Relaxed surfaces of Ta3Ge (P42/n)

Miller indices refer to the conventional cell with roughly a = 10.3 Å, c = 5.3 Å. A slab's termination, or an adsorbate's site, needn't be the most stable one. Unless it was free, the lattice is the bulk crystal's, which may come from another functional.

A (110) slab (8 Ge and 24 Ta atoms), relaxed in RPBE:
32
Lattice="5.3008 0 0 0 14.6587 0 0 0 20.7685" pbc="T T F"
Ge 0.287 5.585 7.587
Ge 5.013 12.915 7.587
Ta 4.146 3.408 7.845
Ta 1.155 10.737 7.845
Ta 2.896 5.957 7.862
Ta 2.405 13.287 7.862
Ge 2.715 1.248 8.227
Ge 2.586 8.578 8.227
Ta 0.092 0.828 8.271
Ta 5.209 8.157 8.271
Ta 1.465 3.544 8.988
Ta 3.836 10.873 8.988
Ta 1.452 6.546 10.103
Ta 3.849 13.876 10.103
Ta 4.179 5.08 10.225
Ta 1.122 12.41 10.225
Ta 4.179 2.249 10.543
Ta 1.122 9.578 10.543
Ta 1.452 0.783 10.665
Ta 3.849 8.112 10.665
Ta 1.465 3.785 11.78
Ta 3.836 11.115 11.78
Ge 2.715 6.081 12.541
Ta 0.092 6.502 12.498
Ge 2.586 13.41 12.541
Ta 5.209 13.831 12.498
Ta 2.896 1.372 12.906
Ta 4.146 3.922 12.924
Ta 2.405 8.702 12.906
Ta 1.155 11.251 12.924
Ge 0.287 1.744 13.182
Ge 5.013 9.073 13.182

A (110) slab with N added as an adsorbate (8 Ge, 1 N and 24 Ta atoms), relaxed in RPBE with the first 16 atoms held:
33
Lattice="5.3008 0 0 0 14.6587 0 0 0 20.7685" pbc="T T F"
Ge 0.287 5.585 6.337
Ge 5.013 12.915 6.337
Ta 4.146 3.408 6.595
Ta 2.896 5.957 6.612
Ta 1.155 10.737 6.595
Ta 2.405 13.287 6.612
Ta 0.092 0.828 7.021
Ge 2.715 1.248 6.977
Ta 5.209 8.157 7.021
Ge 2.586 8.578 6.977
Ta 1.465 3.544 7.738
Ta 3.836 10.873 7.738
Ta 1.452 6.546 8.853
Ta 3.849 13.876 8.853
Ta 4.179 5.08 8.975
Ta 1.122 12.41 8.975
Ta 4.162 2.25 9.294
Ta 1.128 9.578 9.286
Ta 1.433 0.773 9.4
Ta 3.855 8.143 9.379
Ta 3.841 11.11 10.518
Ta 1.471 3.782 10.642
Ge 2.804 6.138 11.203
Ta 5.211 13.788 11.246
Ta 0.123 6.526 11.341
Ge 2.593 13.381 11.29
Ta 2.413 8.699 11.646
Ta 2.815 1.306 11.667
Ta 4.071 3.94 11.74
Ta 1.156 11.246 11.688
Ge 0.198 1.676 11.903
Ge 5.01 9.098 11.936
N 0.484 4.8 12.227
